Relaxed surfaces of LiNbO3 (R3c)

Miller indices refer to the conventional cell with roughly a = 5.2 Å, c = 13.9 Å. A slab's termination, or an adsorbate's site, needn't be the most stable one. Unless it was free, the lattice is the bulk crystal's, which may come from another functional.

A (11-20) slab (6 Li, 6 Nb and 18 O atoms), relaxed in r2SCAN with the first 14 atoms held:
30
Lattice="5.4971 0 0 0.6958 7.4918 0 0 0 23.218" pbc="T T F"
O 3.391 1.937 8.709
O 1.601 4.731 8.788
O 0.643 1.937 9.44
O 4.349 4.731 9.361
O 2.807 7.138 9.706
Li 0.001 0.001 10.359
Nb 2.547 1.632 10.359
Li 0.349 3.747 10.359
Nb 2.895 5.378 10.359
O 2.459 3.392 11.011
O 0.991 5.683 11.277
O 4.001 0.985 11.356
O 1.253 0.985 11.93
O 3.739 5.683 12.009
O 1.408 5.391 6.165
O 1.34 1.164 6.879
O 4.997 3.444 7.104
Nb 5.852 5.242 7.51
Li 2.709 0.214 7.841
Nb 5.393 1.631 7.755
O 5.325 7.179 7.777
Li 3.217 3.689 7.997
Li 3.566 7.434 12.72
O 4.978 3.433 12.94
Li 3.058 3.96 12.876
Nb 5.742 5.376 12.963
Nb 5.505 1.496 13.208
O 5.346 7.19 13.613
O 1.689 4.91 13.839
O 1.061 1.646 14.554

A (11-20) slab with H added as an adsorbate (1 H, 6 Li, 6 Nb and 18 O atoms, net moment 1 μB), relaxed in r2SCAN with the first 8 atoms held:
31
Lattice="5.4971 0 0 0.6958 7.4918 0 0 0 23.218" pbc="T T F"
O 1.408 5.391 6.164
O 1.34 1.164 6.879
O 4.997 3.444 7.104
Nb 5.852 5.242 7.51
Li 2.709 0.214 7.84
Nb 5.393 1.631 7.754
O 5.325 7.179 7.777
Li 3.217 3.689 7.997
O 3.373 1.903 8.733
O 1.634 4.736 8.785
O 4.33 4.836 9.301
O 0.605 1.944 9.449
O 2.736 7.201 9.753
Li 0.415 3.858 10.139
Nb 2.921 5.414 10.336
Nb 2.566 1.669 10.408
Li 0.084 0.126 10.571
O 2.388 3.455 11
O 0.946 5.675 11.282
O 4.027 1.125 11.447
O 1.294 1.031 12.029
O 3.709 5.652 12.017
Li 3.591 7.427 12.737
Li 3.012 3.981 12.83
O 4.881 3.429 12.977
Nb 5.72 5.331 12.958
Nb 5.352 1.522 13.166
O 5.38 7.135 13.617
O 1.63 4.763 13.874
O 0.617 1.825 14.901
H 1.058 2.628 15.197

A (11-20) slab with H added as an adsorbate (1 H, 6 Li, 6 Nb and 18 O atoms, net moment 1 μB), relaxed in r2SCAN with the first 8 atoms held:
31
Lattice="5.4971 0 0 0.6958 7.4918 0 0 0 23.218" pbc="T T F"
O 1.408 5.391 6.164
O 1.34 1.164 6.879
O 4.997 3.444 7.104
Nb 5.852 5.242 7.51
Li 2.709 0.214 7.84
Nb 5.393 1.631 7.754
O 5.325 7.179 7.777
Li 3.217 3.689 7.997
O 3.379 1.907 8.778
O 1.644 4.715 8.769
O 4.338 4.826 9.294
O 0.605 1.947 9.449
O 2.751 7.197 9.686
Li 0.43 3.849 10.084
Nb 2.923 5.438 10.303
Nb 2.555 1.659 10.457
Li 0.068 0.182 10.577
O 2.383 3.467 11.031
O 0.925 5.728 11.195
O 3.979 1.068 11.524
O 1.28 0.987 11.953
O 3.689 5.747 11.987
Li 2.973 4.078 12.848
Nb 5.703 5.346 12.85
Li 3.421 7.48 12.826
O 4.875 3.587 12.903
Nb 5.377 1.706 13.159
O 1.627 4.995 13.829
O 5.182 7.068 13.794
O 0.558 1.511 14.738
H 5.542 7.183 14.687

A (11-20) slab with H added as an adsorbate (1 H, 6 Li, 6 Nb and 18 O atoms, net moment 1 μB), relaxed in r2SCAN with the first 8 atoms held:
31
Lattice="5.4971 0 0 0.6958 7.4918 0 0 0 23.218" pbc="T T F"
O 1.408 5.391 6.164
O 1.34 1.164 6.879
O 4.997 3.444 7.104
Nb 5.852 5.242 7.51
Li 2.709 0.214 7.84
Nb 5.393 1.631 7.754
O 5.325 7.179 7.777
Li 3.217 3.689 7.997
O 3.375 1.904 8.726
O 1.628 4.734 8.786
O 4.321 4.832 9.299
O 0.605 1.939 9.451
O 2.757 7.203 9.744
Li 0.398 3.875 10.15
Nb 2.912 5.417 10.338
Nb 2.566 1.675 10.397
Li 0.08 0.119 10.568
O 2.384 3.452 11.004
O 0.944 5.68 11.272
O 4.025 1.154 11.459
O 1.312 0.993 12.022
O 3.698 5.66 12.014
Li 3.589 7.423 12.739
Li 3.01 3.976 12.829
O 4.881 3.448 12.941
Nb 5.714 5.334 12.956
Nb 5.381 1.525 13.123
O 5.378 7.146 13.607
O 1.618 4.742 13.871
O 0.736 1.952 14.794
H 1.122 2.829 14.942

A (11-20) slab with H added as an adsorbate (1 H, 6 Li, 6 Nb and 18 O atoms, net moment 1 μB), relaxed in r2SCAN with the first 8 atoms held:
31
Lattice="5.4971 0 0 0.6958 7.4918 0 0 0 23.218" pbc="T T F"
O 1.408 5.391 6.164
O 1.34 1.164 6.879
O 4.997 3.444 7.104
Nb 5.852 5.242 7.51
Li 2.709 0.214 7.84
Nb 5.393 1.631 7.754
O 5.325 7.179 7.777
Li 3.217 3.689 7.997
O 3.372 1.9 8.725
O 1.621 4.724 8.785
O 4.302 4.834 9.289
O 0.601 1.955 9.449
O 2.716 7.204 9.742
Li 0.389 3.899 10.156
Nb 2.894 5.415 10.337
Nb 2.585 1.66 10.39
Li 0.057 0.095 10.608
O 2.449 3.438 11.002
O 0.95 5.619 11.311
O 3.986 1.077 11.458
O 1.301 1.004 11.994
O 3.789 5.691 11.976
Li 3.595 7.454 12.716
Li 3.099 3.956 12.789
O 4.942 3.384 13.049
Nb 5.632 5.377 13.009
Nb 5.531 1.517 13.271
O 5.381 7.181 13.686
O 1.746 4.628 13.958
H 1.539 3.925 14.595
O 1.053 1.738 14.652

A (11-20) slab (6 Li, 6 Nb and 18 O atoms), relaxed in r2SCAN with the first 8 atoms held:
30
Lattice="5.4971 0 0 0.6958 7.4918 0 0 0 23.218" pbc="T T F"
O 1.408 5.391 6.164
O 1.34 1.164 6.879
O 4.997 3.444 7.104
Nb 5.852 5.242 7.51
Li 2.709 0.214 7.84
Nb 5.393 1.631 7.754
O 5.325 7.179 7.777
Li 3.217 3.689 7.997
O 3.365 1.909 8.722
O 1.624 4.731 8.791
O 4.32 4.835 9.299
O 0.593 1.948 9.445
O 2.741 7.196 9.742
Li 0.404 3.87 10.141
Nb 2.918 5.415 10.347
Nb 2.58 1.67 10.394
Li 0.052 0.139 10.599
O 2.403 3.449 11.01
O 0.932 5.665 11.289
O 3.984 1.101 11.436
O 1.282 1.008 11.962
O 3.714 5.645 12.015
Li 3.565 7.43 12.756
Li 3.05 3.949 12.878
Nb 5.736 5.354 12.984
O 4.959 3.424 13.055
Nb 5.532 1.507 13.27
O 5.357 7.195 13.609
O 1.698 4.914 13.845
O 1.099 1.619 14.609
